Relaxed structures from a DFT study of one Hf atom on free-standing monolayer GaS with one S vacancy in the upper face

They can include metastable forms and reference structures, such as a clean host or a free molecule. Learned potentials proposed many of the starting structures, and made any amorphous part.

A slab (Ga32HfS31), relaxed in r2SCAN+rVV10:
64
Lattice="14.3082 0 0 -7.1541 12.3913 0 0 0 19" pbc="T T F"
S 7.153 12.303 6.673
S -1.818 3.235 7.054
S 1.815 3.234 7.054
S -0.002 6.34 7.232
S -3.616 6.28 7.34
S 3.612 6.28 7.34
S 3.535 0.065 7.37
S 10.77 0.065 7.369
S 5.384 3.12 7.369
S 8.921 3.12 7.369
S 7.153 6.253 7.365
S -1.811 9.381 7.377
S 1.808 9.381 7.377
S 7.153 0.05 7.472
S -5.383 9.394 7.532
S 5.38 9.395 7.533
Ga 1.489 1.122 8.11
Ga 12.816 1.122 8.11
Ga -0.002 4.189 8.128
Ga 3.529 4.16 8.306
Ga 10.775 4.16 8.306
Ga 7.152 4.186 8.441
Ga -1.794 7.285 8.372
Ga 1.791 7.285 8.372
Ga 7.153 10.704 8.365
Ga 5.292 1.069 8.459
Ga 9.013 1.068 8.46
Ga 5.387 7.278 8.479
Ga 8.919 7.278 8.479
Ga -0.001 10.347 8.458
Ga -3.566 10.44 8.499
Ga 3.563 10.44 8.5
Hf -0.002 1.198 10.4
Ga -0.002 4.204 10.597
Ga 3.536 4.069 10.75
Ga 10.769 4.069 10.75
Ga -1.782 7.174 10.807
Ga 1.779 7.174 10.807
Ga 5.381 1.027 10.904
Ga 8.924 1.027 10.905
Ga 7.153 4.168 10.882
Ga 5.388 7.246 10.902
Ga 8.918 7.246 10.902
Ga -0.002 10.27 10.893
Ga -3.467 10.239 10.957
Ga 3.464 10.239 10.957
Ga 7.153 10.876 11.028
Ga 2.238 0.359 11.072
Ga 12.066 0.359 11.071
S -1.667 2.92 11.665
S 1.663 2.921 11.665
S 5.328 3.117 11.916
S 8.977 3.117 11.916
S -0.002 6.107 11.859
S 3.553 6.132 11.882
S 10.752 6.132 11.882
S -5.417 9.383 11.875
S 5.414 9.383 11.875
S -0.002 12.38 11.926
S 7.153 6.208 12.011
S -1.733 9.165 11.998
S 1.73 9.165 11.998
S -3.206 12.199 12.325
S 3.202 12.199 12.327

A slab (Ga32HfS31, net moment 2 μB), relaxed in r2SCAN+rVV10:
64
Lattice="14.3082 0 0 -7.1541 12.3913 0 0 0 19" pbc="T T F"
S -3.586 6.22 7.043
S -0.002 6.186 7.038
S 3.583 6.219 7.043
S -5.292 9.322 6.984
S 5.288 9.322 6.984
S 1.831 3.072 7.1
S 5.38 3.104 7.105
S 8.924 3.104 7.104
S 12.474 3.072 7.103
S 7.152 6.232 7.088
S -1.776 9.304 7.089
S 1.772 9.303 7.088
S -3.523 12.388 7.072
S 3.518 12.387 7.071
S 7.152 0.019 7.164
S -0.003 0.138 7.46
Ga -0.001 4.115 8.082
Ga 3.584 4.172 8.131
Ga 10.721 4.172 8.131
Ga -1.79 7.219 8.124
Ga 1.786 7.219 8.124
Ga 5.349 7.292 8.122
Ga 8.956 7.292 8.122
Ga 7.152 10.217 8.102
Ga 5.359 1.053 8.202
Ga 8.945 1.053 8.202
Ga 7.153 4.169 8.171
Ga -3.563 10.333 8.173
Ga -0.002 10.314 8.184
Ga 3.559 10.333 8.172
Ga 2.049 1.032 8.353
Ga 12.253 1.029 8.354
Hf -0.005 1.314 10.024
Ga 7.152 10.713 10.445
Ga 0 4.251 10.542
Ga 5.348 1.07 10.649
Ga 8.958 1.07 10.649
Ga 3.56 4.157 10.556
Ga 7.153 4.181 10.609
Ga 10.745 4.157 10.555
Ga -1.795 7.216 10.562
Ga 1.791 7.217 10.562
Ga 5.375 7.337 10.569
Ga 8.929 7.338 10.569
Ga -3.53 10.294 10.638
Ga -0.002 10.313 10.612
Ga 3.526 10.293 10.638
Ga 1.843 0.443 11.44
Ga 12.466 0.436 11.448
S -1.732 3.103 11.525
S 1.73 3.104 11.531
S -3.599 6.233 11.637
S 3.595 6.233 11.637
S 7.153 6.271 11.636
S -5.423 9.423 11.622
S 5.418 9.422 11.621
S 7.153 0.018 11.655
S 5.347 3.144 11.682
S 8.959 3.144 11.682
S -0.002 6.242 11.664
S -1.761 9.236 11.679
S 1.757 9.236 11.679
S -3.265 12.217 12.015
S 3.261 12.215 12.016

A slab (Ga32HfS31, net moment 2 μB), relaxed in r2SCAN+rVV10:
64
Lattice="14.3082 0 0 -7.1541 12.3913 0 0 0 19" pbc="T T F"
S 7.153 11.736 6.209
Hf -0.002 1.249 7.455
S 3.651 0.004 8.114
S 10.655 0.004 8.114
S -1.756 3.049 8.086
S 1.752 3.049 8.085
S 5.378 3.086 8.134
S 8.927 3.086 8.134
S -0.001 6.175 8.088
S 3.58 6.192 8.112
S 7.153 6.216 8.053
S 10.725 6.192 8.112
S -1.761 9.278 8.088
S 1.758 9.278 8.088
S -5.343 9.372 8.077
S 5.34 9.372 8.077
S 7.153 0.011 8.194
Ga 7.153 10.917 8.565
Ga 5.399 7.301 9.131
Ga 8.907 7.301 9.131
Ga 3.622 4.132 9.196
Ga 10.683 4.133 9.196
Ga -0.001 4.156 9.21
Ga 7.153 4.177 9.185
Ga -1.784 7.229 9.171
Ga 1.781 7.229 9.171
Ga -3.531 10.325 9.164
Ga -0.001 10.308 9.21
Ga 3.528 10.325 9.164
Ga 1.795 0.7 9.334
Ga 12.511 0.7 9.334
Ga 5.363 1.028 9.262
Ga 8.943 1.028 9.262
Ga 7.153 10.614 11.232
Ga 3.546 4.107 11.641
Ga 10.76 4.107 11.641
Ga 7.153 4.166 11.629
Ga -1.785 7.247 11.608
Ga 1.782 7.247 11.608
Ga 5.398 7.289 11.562
Ga 8.907 7.289 11.562
Ga -3.559 10.372 11.607
Ga 3.556 10.372 11.607
Ga 5.301 1.03 11.697
Ga 9.005 1.03 11.697
Ga -0.001 4.121 11.651
Ga -0.001 10.323 11.652
Ga 1.545 0.884 11.769
Ga 12.761 0.883 11.769
S 5.479 9.441 12.492
S 8.827 9.441 12.492
S 3.598 6.227 12.637
S 10.708 6.227 12.637
S 7.153 0.006 12.715
S -1.761 3.055 12.702
S 1.758 3.055 12.702
S 5.359 3.128 12.709
S 8.947 3.128 12.709
S -0.001 6.199 12.686
S 7.153 6.247 12.68
S -1.804 9.292 12.71
S 1.802 9.292 12.71
S -3.645 12.373 12.791
S 3.642 12.373 12.791

A slab (Ga32HfS31, net moment 2 μB), relaxed in r2SCAN+rVV10:
64
Lattice="14.3082 0 0 -7.1541 12.3913 0 0 0 19" pbc="T T F"
S 11.824 3.43 6.282
Hf -0.709 2.512 7.376
S -0.006 0.061 7.744
S 7.163 6.195 7.944
S 3.56 0.01 7.976
S 1.724 3.114 8.027
S 5.348 3.106 7.99
S 8.951 3.055 7.98
S -3.531 6.232 7.973
S 0.036 6.244 8.003
S 3.578 6.213 8.049
S -5.382 9.321 7.981
S -1.78 9.326 7.965
S 1.783 9.28 8.033
S 5.353 9.301 8.02
S 3.539 12.313 7.993
S -0.029 12.382 8.001
Ga 11.115 3.939 8.614
Ga 1.754 0.973 9.05
Ga 7.193 4.135 9.03
Ga 8.957 7.212 9.024
Ga -1.766 7.275 9.048
Ga 7.133 10.371 9.045
Ga 5.348 1.04 9.066
Ga 8.931 1.006 9.051
Ga 3.613 4.166 9.108
Ga 1.775 7.239 9.137
Ga 5.414 7.227 9.08
Ga -3.571 10.323 9.051
Ga -0.008 10.325 9.089
Ga 3.549 10.307 9.123
Ga 12.336 1.058 9.172
Ga -0.24 4.304 9.263
Ga 10.897 4.005 11.197
Ga 1.542 0.825 11.508
Ga 5.331 1.027 11.502
Ga 8.979 0.997 11.489
Ga 3.562 4.067 11.549
Ga 7.178 4.143 11.459
Ga -1.733 7.232 11.494
Ga 8.942 7.235 11.452
Ga 5.432 7.263 11.519
Ga -3.557 10.307 11.488
Ga 0.006 10.316 11.533
Ga 7.224 10.675 11.51
Ga 12.65 0.85 11.58
Ga 1.78 7.221 11.575
Ga 3.587 10.334 11.556
Ga 0.04 4.169 11.65
S 9.048 3.122 12.393
S 10.769 6.086 12.373
S -5.384 9.336 12.513
S 5.476 9.401 12.525
S -3.663 12.377 12.532
S 7.145 0.009 12.573
S 1.771 2.947 12.579
S 12.568 2.979 12.566
S 5.4 3.089 12.571
S 3.612 6.182 12.57
S 7.195 6.191 12.582
S -1.791 9.287 12.598
S 1.802 9.295 12.628
S 0.004 6.238 12.718
S 3.604 12.37 12.669

A slab (Ga32HfS31, net moment 2 μB), relaxed in r2SCAN+rVV10:
64
Lattice="14.3082 0 0 -7.1541 12.3913 0 0 0 19" pbc="T T F"
S 7.068 12.275 6.937
S 8.88 3.21 7.01
S -0.156 12.347 6.994
S 7.116 6.241 7.123
S 0 6.263 7.142
S 1.69 3.027 7.197
S 5.293 3.081 7.189
S 12.486 3.11 7.176
S 3.52 6.143 7.213
S -3.585 6.223 7.179
S -5.342 9.299 7.173
S -1.787 9.321 7.185
S 5.313 9.282 7.225
S 10.685 0.063 7.257
S 1.841 9.339 7.261
S 3.386 0.052 7.447
Ga 8.721 1.123 8.009
Ga 5.328 1.011 8.249
Ga 10.673 4.132 8.19
Ga -0.036 4.19 8.181
Ga 7.101 4.175 8.18
Ga 5.324 7.201 8.247
Ga 8.91 7.246 8.235
Ga -1.79 7.253 8.242
Ga 7.144 10.332 8.239
Ga 0.003 10.371 8.231
Ga 12.642 1.029 8.255
Ga 3.471 4.058 8.255
Ga 1.779 7.25 8.284
Ga -3.584 10.306 8.297
Ga 3.607 10.41 8.348
Ga 1.363 1.012 8.401
Ga 8.785 1.326 10.396
Ga 11.187 1.193 10.475
Ga -0.02 4.223 10.612
Ga 7.071 4.205 10.626
Ga 10.608 4.234 10.636
Ga 5.557 1.022 10.674
Ga 3.459 4.004 10.695
Ga 5.388 7.149 10.67
Ga -1.726 7.234 10.681
Ga 1.838 7.256 10.725
Ga 8.916 7.276 10.676
Ga -3.428 10.191 10.722
Ga 0.148 10.375 10.678
Ga 3.864 10.329 10.805
Ga 7.24 10.59 10.751
Hf -0.453 1.005 10.883
Ga 1.998 0.475 11.007
S 12.478 3.114 11.624
S 7.395 0.054 11.747
S 1.539 2.903 11.736
S 5.328 3.08 11.733
S 8.823 3.217 11.729
S -3.568 6.257 11.741
S 5.566 9.154 11.748
S -5.315 9.325 11.747
S 3.563 6.094 11.754
S 0.035 6.22 11.795
S 7.163 6.194 11.774
S -1.612 9.267 11.788
S 1.939 9.361 11.775
S -3.229 12.242 11.88
S 4.73 12.164 12.063

A slab (Ga32HfS31, net moment 2 μB), relaxed in r2SCAN+rVV10:
64
Lattice="14.3082 0 0 -7.1541 12.3913 0 0 0 19" pbc="T T F"
S 0.063 0.136 6.939
S 8.82 3.096 7.016
S -3.612 6.354 7.002
S 5.313 3.108 7.129
S 1.733 9.259 7.146
S 10.707 0.023 7.176
S 1.778 3.148 7.23
S 3.6 6.271 7.218
S 7.139 6.267 7.197
S -1.808 9.279 7.193
S 5.382 9.414 7.198
S -3.566 12.368 7.183
S -0.024 12.384 7.184
S 12.448 3.108 7.256
S -0.008 6.129 7.264
S 8.804 9.434 7.459
Ga 10.549 4.276 8.013
Ga 1.78 1.038 8.245
Ga 5.339 1.053 8.242
Ga 8.917 1.082 8.194
Ga 7.094 4.153 8.187
Ga -1.82 7.203 8.238
Ga -0.018 10.316 8.248
Ga 3.512 10.327 8.182
Ga 12.587 0.929 8.254
Ga -0.052 4.063 8.349
Ga 3.585 4.18 8.252
Ga 1.77 7.226 8.288
Ga 8.948 7.272 8.258
Ga 5.381 7.358 8.259
Ga -3.56 10.342 8.307
Ga 6.957 10.71 8.407
Ga 10.405 4.119 10.401
Ga 11.722 2.105 10.472
Ga 8.798 1.087 10.64
Ga 7.054 4.165 10.633
Ga 3.493 10.298 10.612
Ga 5.318 1.032 10.683
Ga 3.664 4.151 10.675
Ga -1.751 7.075 10.684
Ga 9.055 7.067 10.683
Ga 1.795 7.173 10.729
Ga 5.424 7.395 10.699
Ga -3.378 10.263 10.732
Ga 0.032 10.27 10.687
Ga 1.609 0.825 10.761
Ga 0.147 3.881 10.806
Hf 6.067 12.277 10.881
Ga 7.754 10.421 11.014
S 10.706 0.028 11.625
S 8.786 3.14 11.734
S 7.156 6.237 11.739
S 5.417 9.611 11.738
S -0.04 12.353 11.748
S 2.015 2.995 11.751
S 5.378 3.091 11.781
S 0.025 6.032 11.779
S 10.812 5.958 11.753
S 3.665 6.26 11.758
S -1.669 9.153 11.796
S 1.793 9.252 11.799
S -3.572 12.332 11.755
S -5.054 9.064 11.892
S -1.009 2.213 12.061

A slab (Ga32HfS31, net moment 2 μB), relaxed in r2SCAN+rVV10:
64
Lattice="14.3082 0 0 -7.1541 12.3913 0 0 0 19" pbc="T T F"
S 8.832 3.091 6.987
S -1.861 3.26 7.019
S -3.639 6.363 6.967
S 10.593 0.004 7.066
S 5.322 3.087 7.123
S 1.792 3.182 7.054
S 3.574 6.247 7.149
S 7.135 6.256 7.143
S -0.109 12.378 7.14
S -0.019 6.206 7.176
S -1.871 9.339 7.234
S 1.751 9.305 7.177
S 5.357 9.345 7.166
S 3.477 0.05 7.299
S 14.171 0.064 7.329
S 8.871 9.392 7.298
Ga 10.556 4.3 8.009
Ga 12.242 1.23 8.073
Ga 7.117 4.154 8.146
Ga 8.829 1.067 8.159
Ga -0.016 4.116 8.205
Ga 3.575 4.174 8.19
Ga -1.851 7.221 8.199
Ga 1.769 7.237 8.246
Ga 5.353 7.281 8.232
Ga 8.94 7.264 8.231
Ga 3.55 10.351 8.223
Ga 5.322 1.054 8.271
Ga 1.77 1.262 8.334
Ga -0.044 10.335 8.254
Ga 7.056 10.302 8.436
Ga -3.633 10.377 8.383
Hf -0.16 0.342 10.001
Ga 11.727 1.878 10.442
Ga 10.538 4.008 10.404
Ga 8.84 1.007 10.61
Ga 3.713 4.148 10.628
Ga 7.133 4.147 10.58
Ga -1.78 7.052 10.632
Ga 5.426 1.02 10.716
Ga 0.258 3.856 10.665
Ga 9.011 7.14 10.677
Ga 1.795 7.16 10.68
Ga 5.398 7.284 10.668
Ga -0.001 10.256 10.684
Ga 3.601 10.353 10.667
Ga -3.527 10.265 10.823
Ga 7.196 10.465 11.249
Ga 1.992 0.869 11.288
S 10.714 0.086 11.629
S 5.439 3.105 11.734
S 8.831 3.087 11.666
S 0.011 5.992 11.683
S 10.779 5.96 11.685
S 3.635 6.2 11.713
S 7.165 6.187 11.703
S -1.733 9.115 11.748
S 1.807 9.256 11.725
S -0.769 2.043 11.767
S 0.02 12.322 11.764
S 2.108 3.155 11.882
S -5.289 9.159 11.87
S 5.296 9.266 11.862
S -3.266 12.264 12.033

A slab (Ga32HfS31, net moment 2 μB), relaxed in r2SCAN+rVV10:
64
Lattice="14.3082 0 0 -7.1541 12.3913 0 0 0 19" pbc="T T F"
S -1.803 3.173 7.113
S 1.749 3.281 7.096
S -5.309 9.246 7.114
S 5.271 9.201 7.064
S -3.446 12.268 7.101
S 3.446 12.358 7.063
S 7.112 0.003 7.222
S 8.936 3.095 7.24
S -3.561 6.206 7.194
S 3.559 6.161 7.222
S 7.147 6.194 7.241
S 5.332 3.079 7.304
S -0.01 6.207 7.278
S -1.786 9.283 7.277
S 1.772 9.286 7.25
S 6.936 12.265 7.812
Hf 1.88 1.092 8.062
Ga 3.6 10.341 8.24
Ga 8.905 1 8.284
Ga 12.093 1.216 8.321
Ga -0.077 4.138 8.338
Ga 7.159 4.134 8.313
Ga 10.736 4.162 8.279
Ga -1.8 7.225 8.333
Ga 1.804 7.225 8.325
Ga 5.319 7.216 8.285
Ga 8.972 7.219 8.279
Ga 7.1 9.866 8.324
Ga -3.612 10.256 8.341
Ga 0.003 10.344 8.325
Ga 5.37 1.025 8.398
Ga 3.573 4.143 8.397
Ga 0.244 0.143 10.299
Ga 2.405 1.388 10.57
Ga 8.996 1.018 10.734
Ga 12.445 1.196 10.719
Ga 7.177 4.145 10.738
Ga 10.763 4.166 10.728
Ga 8.988 7.24 10.729
Ga 5.379 7.284 10.735
Ga 7.259 10.181 10.721
Ga 3.669 10.381 10.701
Ga 5.454 0.994 10.832
Ga 0.027 4.111 10.798
Ga 3.586 4.228 10.832
Ga -1.779 7.235 10.764
Ga 1.834 7.252 10.759
Ga -3.581 10.359 10.8
Ga 0.043 10.355 10.759
S 10.78 0.023 11.829
S 5.393 3.115 11.811
S 8.974 3.105 11.776
S -3.561 6.206 11.833
S 0.033 6.217 11.807
S 7.175 6.222 11.776
S -1.753 9.312 11.81
S 1.86 9.336 11.774
S 5.409 9.327 11.83
S 3.666 0.001 11.937
S -1.801 3.184 11.89
S 1.833 3.176 11.937
S 3.617 6.282 11.89
S -5.298 9.241 11.892
S 0.094 12.384 11.89

A slab (Ga32HfS31, net moment 2 μB), relaxed in r2SCAN+rVV10:
64
Lattice="14.3082 0 0 -7.1541 12.3913 0 0 0 19" pbc="T T F"
S 2.477 3.417 6.28
Hf 0.702 2.501 7.377
S 0.001 0.048 7.744
S 7.139 6.183 7.942
S 5.352 3.042 7.98
S -1.73 3.1 8.03
S 8.955 3.093 7.99
S -0.043 6.228 8.003
S 3.524 6.22 7.972
S -5.359 9.289 8.021
S -1.79 9.267 8.034
S 1.772 9.313 7.965
S 5.376 9.308 7.98
S -3.545 12.3 7.994
S 0.023 12.369 8.001
S 3.588 12.388 7.977
S 10.723 6.201 8.051
Ga 3.186 3.927 8.614
Ga 7.109 4.123 9.029
Ga 5.344 7.198 9.023
Ga 1.758 7.261 9.048
Ga 7.168 10.357 9.046
Ga 5.372 0.994 9.05
Ga 8.953 1.027 9.066
Ga 12.549 0.958 9.052
Ga 10.689 4.154 9.109
Ga -1.781 7.226 9.138
Ga 8.887 7.215 9.08
Ga -3.557 10.295 9.124
Ga 0.001 10.313 9.089
Ga 3.564 10.309 9.05
Ga 1.965 1.048 9.172
Ga 0.234 4.289 9.267
Ga 3.404 3.992 11.196
Ga 12.76 0.808 11.511
Ga 5.324 0.984 11.489
Ga 8.97 1.014 11.502
Ga 7.124 4.132 11.459
Ga 1.725 7.219 11.494
Ga 5.359 7.222 11.451
Ga 8.869 7.252 11.52
Ga -0.013 10.304 11.533
Ga 3.55 10.293 11.488
Ga 7.074 10.665 11.511
Ga 1.657 0.84 11.581
Ga 10.739 4.054 11.55
Ga -1.787 7.208 11.576
Ga -3.595 10.321 11.556
Ga -0.046 4.155 11.654
S 5.254 3.11 12.391
S 3.533 6.073 12.371
S 5.376 9.322 12.513
S 8.824 9.39 12.525
S 3.654 12.363 12.533
S 12.529 2.933 12.579
S 1.733 2.966 12.57
S 8.901 3.076 12.572
S 7.107 6.179 12.583
S 10.688 6.17 12.57
S -1.809 9.282 12.628
S 1.784 9.273 12.598
S 0.003 12.388 12.574
S -0.011 6.224 12.72
S -3.608 12.357 12.67

A slab (Ga32HfS31, net moment 2 μB), relaxed in r2SCAN+rVV10:
64
Lattice="14.3082 0 0 -7.1541 12.3913 0 0 0 19" pbc="T T F"
S -7.005 12.37 6.939
S -3.455 6.078 6.997
S 7.094 6.08 7.012
S 5.351 3.037 7.125
S 1.736 9.254 7.144
S 9 3.038 7.192
S 1.777 3.111 7.176
S -0.019 6.178 7.188
S 3.563 6.169 7.182
S 5.378 9.253 7.176
S -3.535 12.347 7.225
S 3.694 12.336 7.199
S 0.081 12.364 7.214
S 8.918 9.219 7.254
S -1.847 9.311 7.261
S 12.576 2.901 7.452
Ga 8.981 6.989 8.009
Ga 1.795 1.016 8.24
Ga 5.416 1.005 8.248
Ga 3.584 4.087 8.239
Ga 7.147 4.057 8.182
Ga -1.822 7.204 8.234
Ga 1.774 7.209 8.245
Ga 5.399 7.172 8.192
Ga 3.551 10.259 8.182
Ga 9.065 0.971 8.256
Ga 0.027 4.13 8.302
Ga 10.774 4.105 8.252
Ga -3.658 10.306 8.347
Ga -0.007 10.303 8.285
Ga 7.103 10.428 8.255
Ga 12.756 0.67 8.404
Ga 8.772 6.941 10.396
Ga 7.683 9.086 10.474
Ga 7.137 4.014 10.629
Ga 5.344 7.064 10.638
Ga 3.514 10.257 10.613
Ga 9.118 0.989 10.697
Ga 5.43 1.086 10.672
Ga 3.554 4.078 10.679
Ga 0.048 4.323 10.726
Ga 10.651 4.297 10.677
Ga -1.899 7.327 10.68
Ga 1.759 7.274 10.684
Ga -0.043 10.35 10.726
Ga 1.526 0.97 10.754
Ga -3.718 10.567 10.804
Hf 6.517 11.494 10.886
Ga 12.906 1.49 11.013
S 5.381 9.244 11.626
S 3.605 0.236 11.749
S 8.983 3.068 11.735
S 7.116 6.026 11.731
S 3.526 6.168 11.743
S 10.569 6.373 11.748
S 3.877 12.266 11.737
S 7.256 0.033 11.755
S 1.741 3.12 11.751
S 5.369 3.1 11.777
S -0.059 6.358 11.791
S 1.756 9.307 11.796
S -1.915 9.386 11.775
S -1.829 3.471 11.883
S -5.74 10.4 12.061

A slab (Ga32HfS31, net moment 2 μB), relaxed in r2SCAN+rVV10:
64
Lattice="14.3082 0 0 -7.1541 12.3913 0 0 0 19" pbc="T T F"
S -3.465 6.061 6.966
S 7.091 6.105 6.986
S -5.263 9.151 7.016
S 5.333 3.067 7.123
S 8.983 3.053 7.142
S 3.509 6.109 7.14
S 5.298 9.173 7.064
S -3.503 12.354 7.052
S 0.041 12.365 7.148
S -0.003 6.103 7.233
S -1.79 9.273 7.175
S 1.779 9.256 7.176
S 3.615 12.36 7.164
S 1.78 2.988 7.298
S 12.568 2.989 7.298
S 7.139 12.242 7.323
Ga 9 6.994 8.008
Ga 7.154 4.089 8.146
Ga 7.185 9.99 8.068
Ga 5.401 1.01 8.19
Ga 8.98 0.997 8.232
Ga 10.758 4.112 8.231
Ga 5.337 7.114 8.158
Ga -1.827 7.179 8.199
Ga -3.599 10.322 8.203
Ga -0.004 10.306 8.245
Ga 3.583 10.292 8.221
Ga 1.976 0.902 8.329
Ga 3.572 4.083 8.271
Ga 1.772 7.188 8.254
Ga 12.449 0.961 8.434
Ga 0.015 4.058 8.383
Hf -6.938 12.084 9.997
Ga 8.739 7.125 10.403
Ga 7.487 9.219 10.438
Ga 5.448 1.143 10.628
Ga 7.157 4.105 10.579
Ga 5.29 7.153 10.609
Ga -1.938 7.325 10.631
Ga 9.006 1.034 10.667
Ga 3.596 4.191 10.716
Ga 10.687 4.235 10.677
Ga 1.726 7.264 10.683
Ga 3.61 10.335 10.665
Ga -0.057 10.367 10.679
Ga -3.687 10.688 10.663
Ga -0.028 4.206 10.823
Ga 12.662 1 11.247
Ga 1.748 1.294 11.285
S 5.429 9.236 11.627
S 7.186 0.05 11.712
S 8.939 3.114 11.702
S 5.408 3.159 11.734
S 7.088 6.106 11.665
S -0.128 6.334 11.748
S 10.55 6.356 11.684
S 1.765 9.33 11.724
S -1.961 9.407 11.682
S 3.526 6.249 11.763
S -5.771 10.706 11.764
S 3.785 0.25 11.881
S -1.867 3.232 11.869
S 3.518 12.346 11.86
S 1.833 3.432 12.034

A slab (Ga32HfS31, net moment 2 μB), relaxed in r2SCAN+rVV10:
64
Lattice="14.3082 0 0 -7.1541 12.3913 0 0 0 19" pbc="T T F"
S 1.809 3.203 6.31
S -3.44 12.316 6.32
S 8.968 9.242 6.438
S 12.544 3.032 6.547
S 5.38 3.071 6.511
S -3.543 6.158 6.507
S 0.03 6.226 6.478
S 3.619 6.241 6.491
S 7.163 6.173 6.546
S -1.734 9.276 6.509
S 5.411 9.311 6.534
S 0.122 12.371 6.517
S 8.967 3.06 6.557
S 1.874 9.323 6.561
S 10.883 0.017 6.685
S 0.215 0.006 7.411
Ga 5.424 0.951 7.506
Ga 0.025 4.144 7.499
Ga 3.56 4.165 7.49
Ga -3.577 10.292 7.513
Ga 2.284 1.288 7.553
Ga 7.16 4.102 7.596
Ga 10.762 4.109 7.592
Ga -1.763 7.216 7.576
Ga 1.822 7.241 7.582
Ga 8.98 7.212 7.574
Ga 5.386 7.254 7.613
Ga 0.051 10.311 7.598
Ga 9.018 1.008 7.665
Ga 3.672 10.314 7.693
Ga 12.509 1.141 7.934
Ga 7.236 9.976 7.869
Hf 1.158 0.587 9.858
Ga 5.261 0.954 9.949
Ga 3.508 4.072 9.939
Ga -0.103 4.177 9.948
Ga 7.094 4.08 10.027
Ga 10.642 4.142 10.032
Ga -1.797 7.21 10.015
Ga 1.808 7.229 10.022
Ga 8.921 7.204 10.022
Ga -3.637 10.196 9.978
Ga 0.021 10.315 10.03
Ga 8.961 1.003 10.105
Ga 5.364 7.241 10.063
Ga 3.658 10.326 10.137
Ga 7.261 10.419 10.307
Ga 12.717 1.041 10.402
S 1.61 2.893 10.881
S -3.817 12.319 10.927
S 5.253 3.014 11.034
S 8.888 3.087 11.136
S 3.546 6.115 11.086
S 7.132 6.139 11.092
S 0.011 6.194 11.082
S 10.721 6.186 11.095
S -1.785 9.282 11.065
S 1.807 9.285 11.121
S -0.069 12.377 11.097
S 10.766 0.008 11.228
S -1.857 3.273 11.215
S -5.279 9.144 11.226
S 5.401 9.257 11.225
Ga -0.124 1.803 12.69

A slab (Ga32HfS31, net moment 2 μB), relaxed in r2SCAN+rVV10:
64
Lattice="14.3082 0 0 -7.1541 12.3913 0 0 0 19" pbc="T T F"
S -5.329 9.23 6.907
S 0.147 12.356 6.912
S 5.386 3.165 7.008
S -1.67 9.2 6.971
S 5.36 9.252 7.03
S 9.007 3.087 7.109
S 3.588 6.145 7.126
S -3.504 6.162 7.069
S 7.188 6.193 7.056
S 1.86 9.263 7.132
S -3.433 12.332 7.132
S 3.661 12.385 7.095
S -1.693 3.079 7.211
S 0.072 6.098 7.181
S 1.831 2.993 7.41
S 7.13 12.33 7.517
Ga 5.593 1.066 7.973
Ga -3.501 10.148 7.995
Ga 9.001 0.993 8.142
Ga 7.196 4.138 8.129
Ga 5.391 7.219 8.142
Ga 9 7.218 8.095
Ga 0.043 10.334 8.092
Ga 10.787 4.13 8.201
Ga -1.727 7.194 8.162
Ga 1.83 7.205 8.224
Ga 7.2 10.049 8.218
Ga 3.651 10.334 8.196
Ga 3.681 4.139 8.282
Ga -0.003 4.112 8.415
Ga 12.335 1.12 8.465
Hf 1.91 0.861 8.572
Ga 5.536 1.153 10.374
Ga -3.59 10.165 10.42
Ga 8.991 7.225 10.545
Ga -0.008 10.38 10.539
Ga 8.89 1.018 10.592
Ga 7.17 4.16 10.57
Ga 10.759 4.163 10.635
Ga -1.783 7.277 10.608
Ga 5.4 7.286 10.579
Ga 7.243 10.239 10.635
Ga 3.627 10.375 10.647
S 3.446 0.157 10.656
Ga 3.623 4.235 10.723
Ga 1.812 7.268 10.654
Ga 12.334 1.1 10.898
Ga -0.007 4.228 10.858
Ga 1.556 1.477 11.289
S 8.934 3.107 11.635
S 7.189 6.221 11.626
S -1.799 9.378 11.628
S 1.776 9.356 11.636
S 7.048 0.021 11.66
S 5.406 3.081 11.661
S -3.561 6.234 11.673
S 3.65 6.309 11.723
S -5.248 9.221 11.69
S 5.381 9.277 11.715
Ga 7.08 12.347 11.657
S -0.014 6.356 11.777
S 3.364 12.375 11.811
S -1.851 3.235 11.87
S 1.878 3.546 12.093

A slab (Ga32HfS31, net moment 2 μB), relaxed in r2SCAN+rVV10:
64
Lattice="14.3082 0 0 -7.1541 12.3913 0 0 0 19" pbc="T T F"
S 7.101 12.292 6.326
S 1.804 3.345 7.014
S -3.409 12.3 7.12
S -1.782 3.148 7.153
S 0.003 6.257 7.245
S 7.222 0.005 7.26
S 10.795 0.005 7.289
S 5.385 3.096 7.278
S 8.952 3.087 7.257
S -3.583 6.211 7.28
S 3.618 6.227 7.273
S 7.158 6.196 7.269
S -1.776 9.287 7.258
S 1.817 9.313 7.29
S 5.342 9.265 7.262
S 8.93 9.296 7.287
Hf 1.667 1.037 7.668
Ga 12.829 0.97 7.969
Ga 7.104 10.545 8.045
Ga 5.423 1.031 8.347
Ga 7.181 4.141 8.344
Ga 10.74 4.122 8.309
Ga -0.034 4.185 8.265
Ga 3.614 4.159 8.348
Ga -1.788 7.242 8.349
Ga 1.816 7.243 8.348
Ga 0.015 10.332 8.34
Ga 9.006 1.034 8.351
Ga 5.398 7.236 8.394
Ga 8.923 7.224 8.377
Ga -3.566 10.28 8.356
Ga 3.611 10.337 8.39
Ga 7.178 12.302 9.758
Ga 2.213 1.254 10.287
Ga 0.041 4.078 10.704
Ga 10.731 4.099 10.747
Ga 5.379 0.99 10.785
Ga 8.947 1.03 10.791
Ga 7.165 4.14 10.783
Ga 3.561 4.156 10.788
Ga -1.788 7.216 10.782
Ga 1.797 7.208 10.787
Ga 8.925 7.248 10.811
Ga 5.399 7.267 10.836
Ga -3.603 10.325 10.793
Ga -0.001 10.304 10.776
Ga 3.611 10.273 10.835
Ga 12.602 0.818 11.063
S 3.529 0.021 11.795
S 1.786 3.024 11.774
S 12.56 3.009 11.762
S 5.364 3.084 11.807
S -0.001 6.132 11.81
S 10.745 6.15 11.834
S -5.347 9.299 11.82
S -1.786 9.287 11.843
S 8.955 3.092 11.854
S 3.583 6.193 11.873
S 7.165 6.178 11.89
S 1.762 9.266 11.855
S 5.332 9.272 11.924
S 3.534 12.345 11.942
S 0.017 12.373 11.862
Ga 7.16 10.873 12.674
